Relaxed structures: ScRh3B2

Shear strain was applied to ScRh3B2 between [0001] and [1-100]. The strain is the decrease of the right angle between them, in hundredths of a radian. Indices refer to the conventional cell of the ordered crystal (P6/mmm). Only the atoms relaxed in the strained cells.

ScRh3B2 (P6/mmm), relaxed in LDA (GPAW):
{"group": "P6/mmm", "cell": {"a": 5.277, "c": 3.022}, "sites": [["B", "2c", "1/3", "2/3", 0], ["Rh", "3g", 0, 0.5, 0.5], ["Sc", "1a", 0, 0, 0]]}

ScRh3B2 (P6/mmm), relaxed in r2SCAN+SOC (our DFT code):
{"group": "P6/mmm", "cell": {"a": 5.345, "c": 3.044}, "sites": [["B", "2c", "1/3", "2/3", 0], ["Rh", "3g", 0, 0.5, 0.5], ["Sc", "1a", 0, 0, 0]]}

ScRh3B2 (P6/mmm), relaxed in MS-PBEl (VASP):
{"group": "P6/mmm", "cell": {"a": 5.354, "c": 3.039}, "sites": [["B", "2c", "1/3", "2/3", 0], ["Rh", "3g", 0, 0.5, 0.5], ["Sc", "1a", 0, 0, 0]]}

ScRh3B2 (P6/mmm), +1.5% shear strain between [0001] and [1-100], relaxed in r2SCAN (our DFT code):
{"group": "C2/m", "cell": {"a": 9.256, "b": 5.344, "c": 3.045, "beta": 90.86}, "sites": [["B", "4i", 0.1667, 0.5, 0], ["Rh", "2d", 0, 0.5, 0.5], ["Rh", "4f", 0.25, 0.25, 0.5], ["Sc", "2a", 0, 0, 0]]}

ScRh3B2 (P6/mmm), +1.5% shear strain between [0001] and [1-100], relaxed in PBEsol (our DFT code):
{"group": "C2/m", "cell": {"a": 9.195, "b": 5.309, "c": 3.041, "beta": 90.86}, "sites": [["B", "4i", 0.1667, 0.5, 0], ["Rh", "2d", 0, 0.5, 0.5], ["Rh", "4f", 0.25, 0.25, 0.5], ["Sc", "2a", 0, 0, 0]]}

ScRh3B2 (P6/mmm), +1.5% shear strain between [0001] and [1-100], relaxed in r2SCAN+SOC (our DFT code):
{"group": "C2/m", "cell": {"a": 9.257, "b": 5.345, "c": 3.044, "beta": 90.86}, "sites": [["B", "4i", 0.1667, 0.5, 0], ["Rh", "2d", 0, 0.5, 0.5], ["Rh", "4f", 0.25, 0.25, 0.5], ["Sc", "2a", 0, 0, 0]]}

ScRh3B2 (P6/mmm), +1.5% shear strain between [0001] and [1-100], relaxed in MS-PBEl (VASP):
{"group": "C2/m", "cell": {"a": 9.273, "b": 5.354, "c": 3.039, "beta": 90.86}, "sites": [["B", "4i", 0.1667, 0.5, 0], ["Rh", "2d", 0, 0.5, 0.5], ["Rh", "4f", 0.25, 0.25, 0.5], ["Sc", "2a", 0, 0, 0]]}

ScRh3B2 (P6/mmm), +1.5% shear strain between [0001] and [1-100], relaxed in HSE06 (our DFT code):
{"group": "C2/m", "cell": {"a": 9.426, "b": 5.442, "c": 2.899, "beta": 90.86}, "sites": [["B", "4i", 0.1667, 0.5, 0], ["Rh", "2d", 0, 0.5, 0.5], ["Rh", "4f", 0.25, 0.25, 0.5], ["Sc", "2a", 0, 0, 0]]}

ScRh3B2 (P6/mmm), +3% shear strain between [0001] and [1-100], relaxed in r2SCAN (our DFT code):
{"group": "C2/m", "cell": {"a": 9.257, "b": 5.344, "c": 3.045, "beta": 91.72}, "sites": [["B", "4i", 0.1669, 0.5, 0], ["Rh", "2d", 0, 0.5, 0.5], ["Rh", "4f", 0.25, 0.25, 0.5], ["Sc", "2a", 0, 0, 0]]}

ScRh3B2 (P6/mmm), +3% shear strain between [0001] and [1-100], relaxed in PBEsol (our DFT code):
{"group": "C2/m", "cell": {"a": 9.196, "b": 5.309, "c": 3.041, "beta": 91.72}, "sites": [["B", "4i", 0.1669, 0.5, 0], ["Rh", "2d", 0, 0.5, 0.5], ["Rh", "4f", 0.25, 0.25, 0.5], ["Sc", "2a", 0, 0, 0]]}

ScRh3B2 (P6/mmm), +3% shear strain between [0001] and [1-100], relaxed in r2SCAN+SOC (our DFT code):
{"group": "C2/m", "cell": {"a": 9.258, "b": 5.345, "c": 3.044, "beta": 91.72}, "sites": [["B", "4i", 0.1669, 0.5, 0], ["Rh", "2d", 0, 0.5, 0.5], ["Rh", "4f", 0.25, 0.25, 0.5], ["Sc", "2a", 0, 0, 0]]}

ScRh3B2 (P6/mmm), +3% shear strain between [0001] and [1-100], relaxed in MS-PBEl (VASP):
{"group": "C2/m", "cell": {"a": 9.274, "b": 5.354, "c": 3.039, "beta": 91.72}, "sites": [["B", "4i", 0.1669, 0.5, 0], ["Rh", "2d", 0, 0.5, 0.5], ["Rh", "4f", 0.25, 0.25, 0.5], ["Sc", "2a", 0, 0, 0]]}

ScRh3B2 (P6/mmm), +3% shear strain between [0001] and [1-100], relaxed in HSE06 (our DFT code):
{"group": "C2/m", "cell": {"a": 9.427, "b": 5.442, "c": 2.899, "beta": 91.72}, "sites": [["B", "4i", 0.1668, 0.5, 0], ["Rh", "2d", 0, 0.5, 0.5], ["Rh", "4f", 0.25, 0.25, 0.5], ["Sc", "2a", 0, 0, 0]]}

ScRh3B2 (P6/mmm), +4.5% shear strain between [0001] and [1-100], relaxed in r2SCAN (our DFT code):
{"group": "C2/m", "cell": {"a": 9.258, "b": 5.344, "c": 3.045, "beta": 92.58}, "sites": [["B", "4i", 0.1672, 0.5, 0.9999], ["Rh", "2d", 0, 0.5, 0.5], ["Rh", "4f", 0.25, 0.25, 0.5], ["Sc", "2a", 0, 0, 0]]}

ScRh3B2 (P6/mmm), +4.5% shear strain between [0001] and [1-100], relaxed in PBEsol (our DFT code):
{"group": "C2/m", "cell": {"a": 9.197, "b": 5.309, "c": 3.042, "beta": 92.58}, "sites": [["B", "4i", 0.1672, 0.5, 0.9999], ["Rh", "2d", 0, 0.5, 0.5], ["Rh", "4f", 0.25, 0.25, 0.5], ["Sc", "2a", 0, 0, 0]]}

ScRh3B2 (P6/mmm), +4.5% shear strain between [0001] and [1-100], relaxed in LDA (GPAW):
{"group": "C2/m", "cell": {"a": 9.142, "b": 5.277, "c": 3.023, "beta": 92.58}, "sites": [["B", "4i", 0.1672, 0.5, 0.9999], ["Rh", "2d", 0, 0.5, 0.5], ["Rh", "4f", 0.25, 0.25, 0.5], ["Sc", "2a", 0, 0, 0]]}

ScRh3B2 (P6/mmm), +4.5% shear strain between [0001] and [1-100], relaxed in r2SCAN+SOC (our DFT code):
{"group": "C2/m", "cell": {"a": 9.259, "b": 5.345, "c": 3.045, "beta": 92.58}, "sites": [["B", "4i", 0.1672, 0.5, 0.9999], ["Rh", "2d", 0, 0.5, 0.5], ["Rh", "4f", 0.25, 0.25, 0.5], ["Sc", "2a", 0, 0, 0]]}

ScRh3B2 (P6/mmm), +4.5% shear strain between [0001] and [1-100], relaxed in MS-PBEl (VASP):
{"group": "C2/m", "cell": {"a": 9.275, "b": 5.354, "c": 3.04, "beta": 92.58}, "sites": [["B", "4i", 0.1672, 0.5, 0.9999], ["Rh", "2d", 0, 0.5, 0.5], ["Rh", "4f", 0.25, 0.25, 0.5], ["Sc", "2a", 0, 0, 0]]}

ScRh3B2 (P6/mmm), +4.5% shear strain between [0001] and [1-100], relaxed in HSE06 (our DFT code):
{"group": "C2/m", "cell": {"a": 9.428, "b": 5.442, "c": 2.9, "beta": 92.58}, "sites": [["B", "4i", 0.167, 0.5, 0.9999], ["Rh", "2d", 0, 0.5, 0.5], ["Rh", "4f", 0.25, 0.25, 0.5], ["Sc", "2a", 0, 0, 0]]}
